Relaxed crystal structures

FeZrSbO6 (P312), relaxed in r2SCAN+U:
{"group": "P312", "cell": {"a": 5.119, "c": 4.59}, "sites": [["Fe", "1a", 0, 0, 0], ["Zr", "1d", "1/3", "2/3", 0.5], ["Sb", "1e", "2/3", "1/3", 0], ["O", "6l", 0.3395, 0.0109, 0.2356]]}

MnFeO4 (I-4), relaxed in r2SCAN+U:
{"group": "I-4", "cell": {"a": 5.115, "c": 7.944}, "sites": [["Fe", "2a", 0, 0, 0], ["Mn", "2c", 0, 0.5, 0.25], ["O", "8g", 0.1402, 0.2688, 0.1306]]}

Ba2CoFeO6 (I4/mmm), relaxed in r2SCAN+U:
{"group": "I4/mmm", "cell": {"a": 5.643, "c": 7.997}, "sites": [["Ba", "4d", 0, 0.5, 0.25], ["Co", "2a", 0, 0, 0], ["Fe", "2b", 0, 0, 0.5], ["O", "8h", 0.2655, 0.2655, 0], ["O", "4e", 0, 0, 0.2204]]}

Sr2CoFeO6 (I4/mmm), relaxed in r2SCAN+U:
{"group": "I4/mmm", "cell": {"a": 5.493, "c": 7.558}, "sites": [["Sr", "4d", 0, 0.5, 0.25], ["Co", "2a", 0, 0, 0], ["Fe", "2b", 0, 0, 0.5], ["O", "8h", 0.2592, 0.2592, 0], ["O", "4e", 0, 0, 0.2368]]}
